Relaxed point defects in AlSiSnLiN4 (I-4)

Each is one defect in a periodic cell, named by the atoms that it adds and removes. Nearby atoms may have rearranged, and its site needn't be the most stable one. Unless it was free, the lattice is the bulk crystal's, which may come from another functional.

Li in place of one N atom (Al10Li11N39Si10Sn10, charge +3, atomic moments summing to 0.6 μB), relaxed in r2SCAN:
80
Lattice="-4.6123 0 8.3948 -9.2245 4.6123 0 -6.9184 -6.9184 -4.1974" pbc="T T T"
N -7.83 -5.676 -3.093
N -10.532 -3.572 -2.995
Si -6.908 -4.563 -2.108
Li -9.154 -2.295 -2.095
Si -11.51 0.043 -2.083
Si -11.488 -4.702 -2.029
Li -13.92 -2.269 -2.038
N -12.593 -3.663 -1.134
N -7.982 -3.685 -1.056
N -15.023 -0.883 -1.128
N -10.401 -0.909 -1.141
N -5.826 -0.919 -1.111
N -8.002 0.934 -1.108
N -12.579 0.975 -1.097
N -10.411 -5.585 -1.014
Sn -16.166 -2.272 -0.199
Sn -11.402 -2.32 -0.086
Al -9.183 -4.628 0.045
Sn -6.895 -2.274 -0.005
Al -13.804 0.045 -0.029
Al -9.208 0.008 -0.002
Al -4.601 -0.011 -0.006
Sn -11.507 2.341 0.007
Sn -6.952 2.231 0.052
N -12.81 -1.202 1.02
N -10.134 -3.396 1.116
N -5.519 -3.391 1.108
N -14.799 -3.298 1.103
N -8.281 -1.207 1.094
N -3.671 -1.21 1.091
N -10.138 1.228 1.075
N -5.514 1.203 1.119
N -8.278 3.407 1.112
N -17.393 -1.257 1.178
Si -13.55 -2.429 1.881
Li -7.037 -4.327 1.978
Li -11.479 -4.643 2.09
Si -18.455 -2.309 2.148
Si -9.219 -2.27 2.104
Si -4.587 -2.287 2.105
Li -11.483 0.032 2.087
Li -6.9 -0.017 2.128
Li -2.335 -0.01 2.086
Si -9.224 2.297 2.083
Li -16.006 -2.209 2.304
N -10.288 -5.967 3.117
N -8.148 -3.201 3.117
N -5.671 -1.367 3.117
N -10.308 -1.344 3.091
N -12.725 1.389 3.097
N -8.142 1.399 3.108
N -10.333 3.229 3.063
N -17.343 -3.218 3.218
N -12.776 -3.188 3.151
Al -11.519 -6.908 4.2
Sn -13.837 -4.64 4.214
Sn -9.238 -4.562 4.199
Al -11.494 -2.253 4.213
Al -6.913 -2.274 4.192
Sn -13.808 0.018 4.172
Sn -9.214 0.008 4.201
Al -11.516 2.304 4.212
Al -6.908 2.295 4.168
Sn -4.609 -0.027 4.258
Al -16.475 -2.559 4.719
N -15.208 1.077 5.249
N -10.596 -3.482 5.293
N -12.462 -1.074 5.287
N -7.83 -1.058 5.292
N -10.583 1.097 5.298
N -5.979 1.13 5.307
N -12.418 3.526 5.333
N -17.116 -1.024 5.352
Li -9.196 -2.273 6.296
Si -11.52 0.016 6.29
Si -6.908 0.021 6.298
Li -9.235 2.215 6.313
Li -13.812 2.312 6.303
N -5.813 -0.908 7.288
N -8.001 0.949 7.301

Li in place of one N atom (Al10Li11N39Si10Sn10, charge -1, atomic moments summing to 0.6 μB), loosely relaxed in r2SCAN:
80
Lattice="-4.6123 0 8.3948 -9.2245 4.6123 0 -6.9184 -6.9184 -4.1974" pbc="T T T"
N -7.788 -5.727 -3.112
N -10.523 -3.564 -3.007
Si -11.512 -4.659 -2.074
Si -6.859 -4.624 -2.13
Li -13.757 -2.318 -2.137
Si -11.472 -0.037 -2.144
N -10.354 -1.003 -1.226
N -5.814 -0.877 -1.222
N -7.982 0.932 -1.163
N -10.393 -5.594 -1.09
N -12.593 -3.735 -1.122
N -7.972 -3.719 -1.125
Li -9.744 -2.849 -1.126
N -15.006 -0.924 -1.1
N -12.588 0.807 -1.031
Sn -16.076 -2.34 -0.059
Sn -6.929 -2.215 -0.135
Al -9.23 -0.009 -0.097
Al -4.597 0.019 -0.084
Sn -11.526 2.295 -0.058
Al -9.144 -4.734 0.041
Sn -6.912 2.263 -0.009
Al -13.906 0.007 0.143
Sn -11.757 -2.201 0.153
N -10.073 -3.395 0.947
N -14.761 -3.462 1.018
N -5.576 -3.183 0.99
N -8.28 -1.191 1.017
N -3.644 -1.157 1.009
N -10.142 1.216 1.03
N -17.408 -1.278 1.127
N -5.501 1.202 1.059
N -8.271 3.383 1.057
N -13.855 -0.866 1.828
Li -11.515 -4.582 2.033
Si -9.193 -2.318 1.991
Si -4.606 -2.193 2.033
Li -16.048 0.106 1.954
Si -9.212 2.294 2.042
Si -18.4 -2.344 2.102
Li -11.573 0.022 2.084
Li -6.903 -0.002 2.055
Li -2.273 -0.019 2.055
Si -14.176 -2.467 2.347
N -8.11 -3.218 3.036
N -10.287 -1.395 2.999
N -8.129 1.352 3.033
N -12.741 1.514 3.027
N -10.281 3.247 3.036
N -10.269 -5.988 3.058
N -17.362 -3.298 3.107
N -12.77 -3.264 3.104
N -5.698 -1.314 3.076
Sn -13.906 0.001 3.899
Sn -9.162 -4.614 4.143
Al -16.05 -2.419 4.148
Al -11.499 -2.306 4.113
Sn -9.227 -0.009 4.127
Al -11.512 2.342 4.133
Al -6.896 2.271 4.139
Sn -13.805 -4.656 4.225
Al -6.911 -2.281 4.165
Sn -4.59 -0.013 4.213
N -12.37 -0.981 5.09
N -10.565 -3.531 5.24
N -17.005 -1.111 5.195
N -10.554 1.144 5.212
N -7.859 -1.067 5.264
N -5.97 1.082 5.269
N -15.24 1.155 5.293
N -12.42 3.528 5.28
Li -13.879 -1.948 5.654
Si -11.516 0.056 6.17
Li -13.815 2.281 6.235
Li -9.2 -2.333 6.274
Si -6.909 0.01 6.263
Li -9.208 2.3 6.259
N -5.821 -0.92 7.262
N -7.98 0.957 7.26
Al -13.8 4.602 8.35

Li in place of one N atom (Al10Li11N39Si10Sn10, charge -3, atomic moments summing to 0.5 μB), loosely relaxed in r2SCAN:
80
Lattice="-4.6123 0 8.3948 -9.2245 4.6123 0 -6.9184 -6.9184 -4.1974" pbc="T T T"
N -7.86 -5.681 -3.131
N -10.523 -3.656 -2.959
Si -6.91 -4.581 -2.153
N -12.341 -1.447 -2.239
Li -9.155 -2.225 -2.099
Si -11.472 -4.781 -2.043
Si -11.457 0.018 -1.95
Li -13.942 -2.384 -1.95
N -5.817 -0.913 -1.169
N -12.572 -3.921 -1.078
N -7.987 -3.678 -1.098
N -15.093 -0.901 -1.121
N -7.922 0.995 -1.091
N -10.369 -5.671 -1.033
N -10.217 -0.792 -1.029
N -12.602 0.979 -1.025
Sn -11.525 -2.262 -0.307
Sn -6.908 -2.254 -0.066
Al -9.211 -4.602 0.007
Sn -16.08 -2.29 0.03
Al -13.833 -0.02 -0.018
Al -4.594 -0.023 -0.048
Al -9.115 0.103 0.049
Sn -11.526 2.323 0.042
Sn -6.854 2.332 0.034
N -12.836 -1.286 0.939
N -14.735 -3.562 0.977
N -10.145 -3.317 0.98
N -5.527 -3.33 1.045
N -8.226 -1.155 1.077
N -3.679 -1.188 1.102
N -5.503 1.151 1.07
N -10.13 1.268 1.117
N -8.276 3.411 1.098
N -17.475 -1.192 1.174
Li -7.05 -4.184 1.93
Si -13.873 -2.296 1.91
Li -11.508 -4.532 2.039
Si -9.249 -2.233 2.019
Si -4.585 -2.304 2.121
Li -11.596 -0.021 2.059
Li -6.869 -0.041 2.108
Li -2.269 -0.009 2.096
Si -9.201 2.327 2.111
Si -18.461 -2.277 2.169
Li -16.034 -1.571 2.587
N -10.4 -5.971 3.02
N -12.798 -3.176 3.044
N -8.167 -3.059 3.034
N -10.352 -1.324 3.028
N -8.133 1.314 3.045
N -5.669 -1.376 3.138
N -12.738 1.391 3.096
N -10.273 3.265 3.115
N -17.298 -3.112 3.252
Sn -13.825 -4.569 4.148
Al -11.551 -2.268 4.144
Sn -14.129 -0.217 4.057
Al -11.525 -6.892 4.173
Sn -9.066 -4.654 4.194
Al -6.935 -2.309 4.205
Sn -9.239 -0.025 4.165
Al -6.881 2.155 4.155
Al -11.515 2.281 4.169
Sn -4.556 -0.078 4.288
Al -16.217 -2.306 4.727
N -10.631 -3.503 5.222
N -12.465 -1.031 5.228
N -7.867 -1.074 5.296
N -5.961 1.016 5.31
N -10.555 1.11 5.277
N -15.291 1.121 5.353
N -12.362 3.482 5.352
Si -11.541 0.03 6.234
Li -9.215 -2.353 6.25
Si -6.916 -0.024 6.305
Li -13.827 2.231 6.282
Li -9.186 2.317 6.293
N -5.837 -0.941 7.317
N -7.989 0.935 7.289

Li in place of one Si atom (Al10Li11N40Si9Sn10, charge -2, atomic moments summing to 0.7 μB), loosely relaxed in r2SCAN:
80
Lattice="-4.6123 0 8.3948 -9.2245 4.6123 0 -6.9184 -6.9184 -4.1974" pbc="T T T"
N -7.958 -5.883 -3.171
N -10.614 -3.543 -3.115
Si -11.528 -4.612 -2.094
Li -6.98 -4.613 -2.114
Li -13.819 -2.313 -2.126
Li -9.223 -2.324 -2.085
Si -11.532 -0.001 -2.099
N -10.466 -5.539 -1.072
N -12.613 -3.681 -1.092
N -10.454 -0.927 -1.088
N -5.851 -0.923 -1.083
N -12.584 0.943 -1.076
N -8.011 0.926 -1.102
N -8.155 -3.574 -1.018
N -14.839 -1.062 -1.012
Al -13.843 -4.598 0.008
Al -9.236 -4.575 0.018
Sn -16.139 -2.256 -0.048
Sn -11.527 -2.31 0.019
Sn -6.961 -2.347 -0.037
Al -13.805 0.021 0.028
Al -9.224 -0.009 0.013
Al -4.614 0 -0.015
Sn -11.512 2.338 -0.007
Sn -6.914 2.295 -0.008
N -14.779 -3.387 1.096
N -5.533 -3.372 1.096
N -17.529 -1.229 1.089
N -12.878 -1.217 1.144
N -8.296 -1.192 1.128
N -3.681 -1.213 1.092
N -10.155 1.232 1.096
N -5.544 1.215 1.099
N -8.29 3.371 1.074
N -10.21 -3.398 1.168
Si -18.441 -2.312 2.095
Si -13.844 -2.319 2.108
Si -9.225 -2.299 2.104
Si -4.614 -2.294 2.091
Li -16.154 0.007 2.066
Li -11.525 0.021 2.1
Li -6.919 -0.012 2.098
Li -2.302 0.01 2.098
Si -9.217 2.311 2.099
Li -11.549 -4.614 2.154
N -10.298 -6.012 3.096
N -17.36 -3.248 3.097
N -12.782 -3.24 3.127
N -8.121 -3.243 3.068
N -14.933 -1.372 3.091
N -5.687 -1.371 3.11
N -10.323 -1.345 3.084
N -12.753 1.387 3.098
N -8.138 1.382 3.108
N -10.297 3.226 3.112
Sn -9.247 -4.606 4.209
Al -16.138 -2.315 4.194
Al -11.533 -2.314 4.196
Al -6.927 -2.316 4.179
Sn -13.842 -0.002 4.18
Sn -9.229 -0.004 4.196
Sn -4.614 0.005 4.214
Al -11.522 2.307 4.194
Sn -13.798 -4.668 4.259
N -10.431 -3.36 5.214
N -17.056 -1.082 5.276
N -12.469 -1.07 5.276
N -7.844 -1.081 5.266
N -15.214 1.079 5.28
N -10.606 1.084 5.293
N -5.993 1.095 5.295
N -12.455 3.518 5.288
Li -9.21 -2.299 6.306
Si -11.535 -0.009 6.294
Si -6.927 -0.001 6.285
Li -13.836 2.286 6.27
Li -9.206 2.314 6.29
N -5.818 -0.978 7.213
N -8.024 0.922 7.267
Al -4.638 -0.013 8.373

Al in place of one N atom (Al11Li10N39Si10Sn10, charge +2), loosely relaxed in r2SCAN:
80
Lattice="-4.6123 0 8.3948 -9.2245 4.6123 0 -6.9184 -6.9184 -4.1974" pbc="T T T"
Al -16.118 -2.315 -4.175
N -7.846 -5.699 -3.1
N -10.524 -3.564 -3.039
Si -11.475 -4.689 -2.082
Si -6.921 -4.627 -2.096
Li -13.835 -2.347 -2.062
Li -9.187 -2.302 -2.077
Si -11.511 0.044 -2.031
N -10.404 -5.644 -1.087
N -12.547 -3.734 -1.118
N -15.047 -0.961 -1.13
N -10.417 -0.939 -1.093
N -5.78 -0.924 -1.129
N -12.65 0.935 -1.068
N -7.963 0.922 -1.065
N -7.972 -3.719 -1.025
Sn -16.075 -2.397 -0.062
Sn -6.871 -2.247 -0.088
Al -9.246 -4.683 -0.044
Sn -11.447 -2.362 -0.031
Al -13.811 -0.07 -0.04
Al -9.203 -0.012 0.009
Al -4.575 -0.028 0.006
Sn -11.516 2.292 -0.008
Sn -6.892 2.266 0.047
N -14.741 -3.581 0.961
N -12.848 -1.292 1.01
N -10.072 -3.44 1.126
N -8.264 -1.267 1.099
N -3.749 -1.331 1.076
N -10.155 1.199 1.081
N -5.497 1.18 1.106
N -8.265 3.375 1.11
N -5.639 -3.575 1.213
N -17.303 -1.167 1.241
Li -7.793 -3.846 1.461
Si -13.869 -2.407 1.883
Li -11.515 -4.632 2.106
Li -6.887 -0.065 2.103
Li -2.302 -0.069 2.062
Li -11.557 -0.01 2.103
Si -9.21 2.264 2.076
Si -4.61 -2.375 2.166
Si -18.37 -2.294 2.179
Si -9.257 -2.257 2.152
Al -15.465 -0.611 2.246
N -8.12 1.3 3.032
N -10.256 -5.986 3.141
N -12.861 -3.152 3.1
N -10.335 -1.353 3.12
N -5.692 -1.426 3.139
N -10.304 3.21 3.069
N -17.294 -3.238 3.177
N -8.158 -3.209 3.184
N -12.731 1.369 3.167
Al -6.858 2.181 4.105
Sn -13.813 -4.627 4.177
Al -11.587 -2.265 4.195
Sn -4.582 -0.076 4.239
Sn -9.21 0.009 4.214
Al -11.493 2.296 4.212
Sn -9.247 -4.589 4.265
Al -6.908 -2.296 4.285
Sn -13.904 0.045 4.316
Al -16.243 -2.423 4.451
N -10.651 -3.502 5.3
N -12.468 -1.068 5.338
N -7.854 -1.066 5.323
N -17.049 -1.042 5.334
N -5.939 1.048 5.292
N -10.566 1.097 5.314
N -12.335 3.577 5.318
N -15.203 1.201 5.48
Li -9.204 -2.295 6.28
Si -11.512 0.022 6.292
Si -6.896 -0.003 6.315
Li -9.185 2.274 6.302
Li -13.785 2.334 6.378
N -5.818 -0.915 7.334
N -7.983 0.922 7.318

Al in place of one N atom (Al11Li10N39Si10Sn10, charge +4), relaxed in r2SCAN:
80
Lattice="-4.6123 0 8.3948 -9.2245 4.6123 0 -6.9184 -6.9184 -4.1974" pbc="T T T"
N -7.868 -5.679 -3.145
N -10.485 -3.462 -3.137
Al -9.204 -2.296 -2.347
Si -6.955 -4.573 -2.167
Si -11.469 -0.025 -2.18
Si -11.526 -4.627 -2.124
Li -13.908 -2.299 -2.137
N -12.64 -3.681 -1.17
N -8.127 -3.512 -1.203
N -10.314 -1.097 -1.208
N -5.834 -0.919 -1.185
N -10.448 -5.541 -1.14
N -15.135 -0.853 -1.117
N -12.517 0.852 -1.126
N -8.016 0.927 -1.141
Sn -16.174 -2.302 -0.073
Li -9.211 -2.305 -0.133
Al -13.834 0.019 -0.076
Al -4.604 0.016 -0.081
Sn -11.515 2.322 -0.056
Al -9.262 -4.687 -0.01
Sn -11.643 -2.342 -0.02
Sn -6.773 -2.243 0.012
Al -9.193 0.08 0
Sn -6.95 2.305 -0.045
N -3.699 -1.224 1.008
N -5.494 1.281 1.001
N -10.156 -3.362 1.053
N -5.526 -3.423 1.079
N -14.781 -3.338 1.075
N -17.487 -1.2 1.078
N -12.91 -1.175 1.06
N -8.293 -1.237 1.058
N -10.167 1.228 1.055
N -8.3 3.395 1.063
Si -13.756 -2.333 2.006
Li -2.324 -0.02 2.041
Li -16.267 0.132 1.973
Li -11.501 -4.65 2.052
Si -18.455 -2.297 2.056
Si -9.225 -2.293 2.145
Si -4.583 -2.289 2.06
Li -11.5 0.047 2.067
Li -6.901 0.027 2.087
Si -9.235 2.311 2.067
N -17.359 -3.253 3.04
N -5.695 -1.375 3.04
N -12.749 1.365 3.039
N -10.295 -5.982 3.077
N -12.772 -3.208 3.088
N -8.149 -3.243 3.093
N -10.316 -1.346 3.074
N -8.152 1.381 3.071
N -10.326 3.236 3.06
Sn -13.941 -0.079 3.903
Sn -13.818 -4.703 4.057
Al -11.494 -2.295 4.139
Sn -9.239 -4.611 4.181
Al -16.296 -2.412 4.248
Al -6.895 -2.316 4.16
Sn -9.213 0.009 4.186
Sn -4.624 -0.015 4.161
Al -11.554 2.296 4.154
Al -6.936 2.289 4.157
N -12.575 -1.142 5.24
N -7.834 -1.102 5.244
N -15.164 1.025 5.198
N -10.652 1.047 5.226
N -12.452 3.546 5.245
N -10.61 -3.499 5.263
N -17.059 -1.103 5.253
N -5.98 1.103 5.252
Li -9.183 -2.305 6.231
Si -11.571 0.006 6.239
Si -6.903 -0.017 6.227
Li -13.82 2.285 6.202
Li -9.271 2.287 6.216
N -5.825 -0.924 7.245
N -8.028 0.929 7.188
Al -4.61 -0.007 8.351

Al in place of one N atom (Al11Li10N39Si10Sn10, charge +6), loosely relaxed in r2SCAN:
80
Lattice="-4.6123 0 8.3948 -9.2245 4.6123 0 -6.9184 -6.9184 -4.1974" pbc="T T T"
N -7.873 -5.671 -3.15
N -10.496 -3.484 -3.113
Al -9.213 -2.325 -2.347
Si -6.959 -4.56 -2.181
Si -11.5 -0.04 -2.156
Si -11.529 -4.67 -2.114
Li -13.962 -2.285 -2.131
N -12.653 -3.682 -1.217
N -8.127 -3.516 -1.204
N -10.315 -1.096 -1.232
N -5.806 -0.95 -1.152
N -8.023 0.906 -1.179
N -10.448 -5.561 -1.13
N -15.129 -0.836 -1.136
N -12.531 0.851 -1.119
Sn -11.62 -2.355 -0.083
Sn -16.17 -2.273 -0.104
Li -9.197 -2.314 -0.138
Al -13.841 0.013 -0.077
Al -4.591 0.004 -0.071
Sn -11.522 2.331 -0.069
Al -9.259 -4.699 -0.006
Sn -6.769 -2.276 0.032
Al -9.196 0.07 -0.001
Sn -6.969 2.271 -0.042
N -14.812 -3.411 1
N -10.174 -3.365 1.04
N -12.927 -1.221 1.039
N -8.293 -1.245 1.048
N -3.689 -1.222 1.01
N -10.175 1.231 1.026
N -5.503 1.255 1.002
N -8.302 3.393 1.036
N -5.509 -3.45 1.114
N -17.469 -1.207 1.088
Si -13.656 -2.53 1.812
Li -11.479 -4.699 2.022
Li -7.063 -4.452 1.994
Si -4.578 -2.277 2.047
Li -11.499 0.025 2.028
Li -2.319 -0.023 2.038
Si -9.235 2.307 2.033
Si -18.443 -2.3 2.067
Si -9.245 -2.288 2.131
Li -6.9 -0.003 2.069
N -17.368 -3.285 3.049
N -10.345 -1.338 3.045
N -8.163 1.347 3.013
N -12.645 1.431 3.005
N -10.292 3.262 3.032
N -10.295 -5.984 3.069
N -8.171 -3.231 3.085
N -5.676 -1.401 3.059
N -12.905 -3.13 3.163
Sn -13.859 -4.732 4.08
Al -11.506 -2.28 4.116
Al -6.938 -2.282 4.131
Sn -9.222 0.002 4.15
Al -6.944 2.238 4.077
Sn -9.26 -4.598 4.163
Sn -4.62 -0.025 4.173
Al -11.456 2.371 4.157
Al -16.453 -2.543 4.402
Sn -13.605 0.359 4.357
N -10.634 -3.484 5.236
N -17.06 -1.077 5.23
N -7.853 -1.088 5.231
N -10.664 1.029 5.216
N -15.223 1.075 5.235
N -5.989 1.112 5.231
N -12.553 -1.157 5.287
N -12.44 3.536 5.252
Li -9.184 -2.314 6.224
Si -6.922 -0.002 6.212
Li -9.263 2.277 6.221
Si -11.493 -0.012 6.298
Li -13.815 2.429 6.333
N -5.844 -0.898 7.24
N -8.05 0.932 7.176
Al -4.617 0.005 8.347

Al in place of one N atom (Al11Li10N39Si10Sn10, charge -2), loosely relaxed in r2SCAN:
80
Lattice="-4.6123 0 8.3948 -9.2245 4.6123 0 -6.9184 -6.9184 -4.1974" pbc="T T T"
Al -16.146 -2.295 -4.144
N -7.861 -5.679 -3.082
N -10.588 -3.581 -3.035
N -12.545 -1.127 -2.861
Li -9.209 -2.262 -2.152
Si -11.536 -4.701 -2.121
Si -6.895 -4.618 -2.092
Li -13.908 -2.337 -1.992
Si -11.523 0.025 -2.036
N -10.466 -5.624 -1.139
N -12.598 -3.761 -1.147
N -7.996 -3.68 -1.088
N -15.06 -0.93 -1.097
N -10.393 -0.925 -1.11
N -5.779 -0.891 -1.148
N -8.007 0.888 -1.095
N -12.609 0.937 -1.017
Al -9.291 -4.637 -0.083
Sn -11.492 -2.348 -0.117
Sn -6.899 -2.233 -0.093
Al -13.851 -0.042 0.046
Al -9.228 0.003 0.013
Al -4.576 0.011 -0.027
Sn -11.522 2.318 0.03
Sn -6.977 2.262 0.014
Sn -16.031 -2.221 0.216
N -8.518 -5.869 1.026
N -14.645 -3.594 1.021
N -5.539 -3.293 1.025
N -12.806 -1.308 1.002
N -10.132 -3.389 1.052
N -8.287 -1.227 1.08
N -3.66 -1.173 1.096
N -10.134 1.244 1.116
N -5.561 1.178 1.058
N -8.295 3.388 1.129
Li -7.399 -4.157 1.661
Si -13.73 -2.446 2.006
Li -11.463 -4.651 2.089
Si -18.501 -2.327 2.136
Si -9.261 -2.277 2.087
Si -4.59 -2.275 2.088
Li -6.911 -0.056 2.087
Li -11.555 -0.005 2.087
Li -2.239 -0.006 2.143
Si -9.212 2.323 2.155
Al -15.371 -1.082 2.691
N -12.628 -3.316 3.083
N -8.206 -3.155 3.145
N -5.702 -1.393 3.104
N -10.334 -1.339 3.081
N -8.116 1.299 3.055
N -12.674 1.492 3.083
N -10.312 -5.995 3.167
N -17.435 -3.291 3.152
N -10.207 3.289 3.199
Al -6.857 2.181 4.13
Sn -9.137 -4.657 4.228
Sn -13.82 -4.575 4.183
Al -11.502 -2.313 4.2
Al -6.906 -2.322 4.222
Sn -4.564 -0.079 4.209
Sn -13.82 0.046 4.157
Sn -9.216 -0.009 4.206
Al -11.473 2.35 4.206
Al -16.286 -2.386 4.386
N -10.564 -3.536 5.301
N -12.413 -1.076 5.295
N -7.837 -1.078 5.312
N -5.922 1.023 5.279
N -10.571 1.105 5.292
N -15.229 1.148 5.403
N -12.485 3.451 5.362
Li -9.189 -2.331 6.311
Si -11.512 0.018 6.269
Si -6.885 -0.003 6.306
Li -13.852 2.282 6.339
Li -9.175 2.32 6.305
N -5.821 -0.915 7.341
N -7.967 0.946 7.296

Al in place of one N atom (Al11Li10N39Si10Sn10, charge -4), loosely relaxed in r2SCAN:
80
Lattice="-4.6123 0 8.3948 -9.2245 4.6123 0 -6.9184 -6.9184 -4.1974" pbc="T T T"
N -7.584 -5.804 -3.02
N -12.584 -1.06 -2.951
N -10.555 -3.202 -2.869
Si -11.425 -4.554 -2.147
Li -13.873 -2.328 -2.053
Si -11.541 0.08 -2.074
Si -6.796 -4.68 -2.044
Li -9.217 -2.346 -1.467
N -10.417 -5.535 -1.093
N -12.618 -3.755 -1.137
N -10.469 -0.856 -1.056
N -5.79 -0.837 -1.104
N -8.026 0.903 -1.11
N -7.915 -3.788 -1.016
N -14.982 -0.959 -0.982
N -12.631 0.943 -1.006
Sn -11.589 -2.306 -0.1
Sn -6.879 -2.239 -0.109
Al -4.525 0.107 -0.106
Al -9.219 -4.648 0.012
Al -9.262 0.048 0.002
Sn -11.518 2.336 -0.015
Sn -6.922 2.27 -0.035
Sn -16.076 -2.317 0.083
Al -13.804 -0.001 0.087
N -10.179 -3.367 1.026
N -5.52 -3.254 0.966
N -8.323 -1.216 1.025
N -3.652 -1.118 1.004
N -5.464 1.308 1.018
N -14.688 -3.466 1.063
N -17.545 -1.259 1.083
N -12.857 -1.285 1.086
N -10.152 1.259 1.107
N -8.261 3.348 1.085
Li -7.092 -4.415 1.85
Si -4.57 -2.218 2.014
Li -6.912 0.012 2.048
Li -11.584 -4.628 2.123
Si -18.458 -2.33 2.086
Si -13.909 -2.261 2.146
Si -9.276 -2.268 2.051
Li -2.247 0.019 2.09
Si -9.212 2.308 2.117
Li -11.649 -0.017 2.203
N -8.214 -3.198 3.02
N -5.711 -1.321 3.004
N -12.719 1.523 2.954
N -10.289 -5.984 3.071
N -17.386 -3.237 3.118
N -10.324 -1.366 3.119
N -8.137 1.334 3.083
N -10.249 3.239 3.159
N -12.847 -3.234 3.36
Sn -14.564 -0.083 3.521
Al -6.883 -2.369 4.101
Sn -4.578 -0.032 4.136
Al -11.586 2.279 4.13
Sn -9.157 -4.623 4.168
Al -20.686 -2.331 4.185
Al -16.238 -2.172 4.233
Al -6.888 2.246 4.16
Sn -13.914 -4.973 4.346
Al -11.392 -2.373 4.288
Sn -9.22 0.009 4.266
Al -13.846 -2.107 4.652
N -7.809 -1.16 5.171
N -10.746 1.007 5.214
N -5.935 1.042 5.23
N -10.472 -3.58 5.349
N -12.463 3.504 5.288
N -15.326 1.232 5.411
N -12.387 -1.447 5.588
Si -6.924 -0.041 6.179
Li -13.847 2.224 6.206
Li -9.215 2.35 6.244
Li -9.14 -2.314 6.322
Si -11.605 -0.081 6.269
N -8.14 0.877 6.903
N -5.84 -0.86 7.297

Al in place of one N atom (Al11Li10N39Si10Sn10, charge +3, atomic moments summing to 0.6 μB), loosely relaxed in r2SCAN:
80
Lattice="-4.6123 0 8.3948 -9.2245 4.6123 0 -6.9184 -6.9184 -4.1974" pbc="T T T"
N -7.862 -5.688 -3.136
N -10.472 -3.455 -3.14
Al -9.215 -2.279 -2.347
Si -6.951 -4.574 -2.168
Li -13.853 -2.301 -2.171
Si -11.472 -0.029 -2.175
Si -11.506 -4.593 -2.134
N -12.622 -3.674 -1.167
N -8.125 -3.511 -1.201
N -10.334 -1.1 -1.184
N -5.822 -0.915 -1.168
N -10.438 -5.533 -1.147
N -15.134 -0.856 -1.121
N -12.548 0.815 -1.108
N -7.995 0.931 -1.124
Sn -16.162 -2.321 -0.084
Li -9.24 -2.309 -0.133
Al -4.596 0.024 -0.073
Sn -11.53 2.311 -0.078
Al -9.256 -4.685 -0.008
Sn -6.78 -2.246 0.01
Al -13.858 -0.004 -0.04
Al -9.196 0.08 -0.007
Sn -6.921 2.327 -0.043
Sn -11.699 -2.338 0.056
N -14.79 -3.434 0.979
N -3.696 -1.221 1.004
N -10.182 1.226 1.039
N -5.48 1.29 1.01
N -10.16 -3.369 1.065
N -5.531 -3.41 1.085
N -17.478 -1.202 1.071
N -13.022 -1.215 1.134
N -8.301 -1.245 1.05
N -8.295 3.393 1.06
Li -2.317 -0.025 2.038
Li -16.229 0.114 2.008
Si -9.238 2.301 2.048
Li -11.519 -4.651 2.06
Si -13.944 -2.394 2.078
Si -18.446 -2.299 2.055
Si -9.225 -2.298 2.149
Si -4.58 -2.281 2.062
Li -11.547 0.041 2.076
Li -6.899 0.017 2.061
N -17.355 -3.257 3.022
N -5.701 -1.371 3.041
N -8.152 1.345 3.022
N -12.732 1.409 3.048
N -10.323 3.229 3.044
N -10.292 -5.984 3.075
N -12.787 -3.227 3.075
N -8.141 -3.234 3.102
N -10.326 -1.35 3.067
Sn -13.937 0.002 3.976
Sn -13.813 -4.7 4.074
Al -16.125 -2.351 4.057
Al -11.521 -2.301 4.122
Sn -4.616 -0.013 4.148
Al -6.931 2.261 4.103
Sn -9.219 -4.623 4.184
Al -6.896 -2.303 4.185
Sn -9.22 0.008 4.171
Al -11.54 2.31 4.155
N -10.614 -3.505 5.248
N -16.985 -1.11 5.18
N -10.646 1.049 5.227
N -5.981 1.091 5.231
N -12.45 3.553 5.242
N -12.549 -1.14 5.275
N -7.851 -1.091 5.252
N -15.17 1.108 5.298
Li -9.196 -2.316 6.234
Si -6.907 -0.007 6.226
Li -13.809 2.313 6.239
Li -9.256 2.285 6.201
Si -11.556 0.006 6.252
N -8.022 0.936 7.196
N -5.832 -0.91 7.253
Al -4.606 -0.006 8.356
